Relaxed crystal structures

Sn2OS (P4/nmm), relaxed in optB86b-vdW:
{"group": "P4/nmm", "origin": 1, "cell": {"a": 3.91, "c": 11.57}, "sites": [["Sn", "2c", 0, 0.5, 0.0987], ["Sn", "2c", 0, 0.5, 0.6396], ["S", "2c", 0, 0.5, 0.4147], ["O", "2a", 0, 0, 0]]}

InSnSeBr (P4/nmm), relaxed in optB86b-vdW:
{"group": "P4/nmm", "origin": 1, "cell": {"a": 4.355, "c": 13.054}, "sites": [["Sn", "2c", 0, 0.5, 0.1106], ["Se", "2c", 0, 0.5, 0.9005], ["In", "2c", 0, 0.5, 0.6462], ["Br", "2c", 0, 0.5, 0.4024]]}

TlSnSeCl (Pmmn), relaxed in optB86b-vdW:
{"group": "Pmmn", "origin": 1, "cell": {"a": 4.284, "b": 4.371, "c": 12.113}, "sites": [["Sn", "2b", 0, 0.5, 0.1177], ["Se", "2b", 0, 0.5, 0.8935], ["Tl", "2a", 0, 0, 0.3567], ["Cl", "2a", 0, 0, 0.6037]]}

TlSn2Se2Cl (Pmn21), relaxed in optB86b-vdW:
{"group": "Pmn2_1", "cell": {"a": 4.253, "b": 18.301, "c": 4.393}, "sites": [["Tl", "2a", 0, 0.0952, 0], ["Cl", "2a", 0, 0.9314, 0.0058], ["Sn", "2a", 0, 0.2545, 0.4942], ["Se", "2a", 0, 0.4052, 0.5483], ["Sn", "2a", 0, 0.5899, 0.5037], ["Se", "2a", 0, 0.7404, 0.5477]]}

InSnSeCl (Pmn21), relaxed in rev-vdW-DF2:
{"group": "Pmn2_1", "cell": {"a": 4.27, "b": 12.027, "c": 4.344}, "sites": [["In", "2a", 0, 0.145, 0], ["Sn", "2a", 0, 0.3775, 0.4932], ["Se", "2a", 0, 0.6049, 0.5417], ["Cl", "2a", 0, 0.9055, 0.0154]]}

InSnSeCl (Pmn21), relaxed in rev-vdW-DF2:
{"group": "Pmn2_1", "cell": {"a": 4.241, "b": 11.938, "c": 4.426}, "sites": [["In", "2a", 0, 0.1459, 0], ["Sn", "2a", 0, 0.6244, 0.6509], ["Se", "2a", 0, 0.3949, 0.5786], ["Cl", "2a", 0, 0.9041, 0.0361]]}

Tl2Sn3Se3Cl2 (Imm2), relaxed in rev-vdW-DF2:
{"group": "Imm2", "cell": {"a": 4.205, "b": 30.903, "c": 4.469}, "sites": [["Se", "2a", 0, 0, 0.022], ["Sn", "2b", 0, 0.5, 0.9911], ["Sn", "4d", 0, 0.0945, 0.9554], ["Se", "4d", 0, 0.4059, 0.0414], ["Tl", "4d", 0, 0.1937, 0.4675], ["Cl", "4d", 0, 0.2911, 0.475]]}

InSnSeCl (Pmn21), relaxed in optB86b-vdW:
{"group": "Pmn2_1", "cell": {"a": 4.268, "b": 11.967, "c": 4.314}, "sites": [["In", "2a", 0, 0.1459, 0], ["Sn", "2a", 0, 0.3768, 0.4926], ["Se", "2a", 0, 0.6054, 0.5349], ["Cl", "2a", 0, 0.9057, 0.014]]}
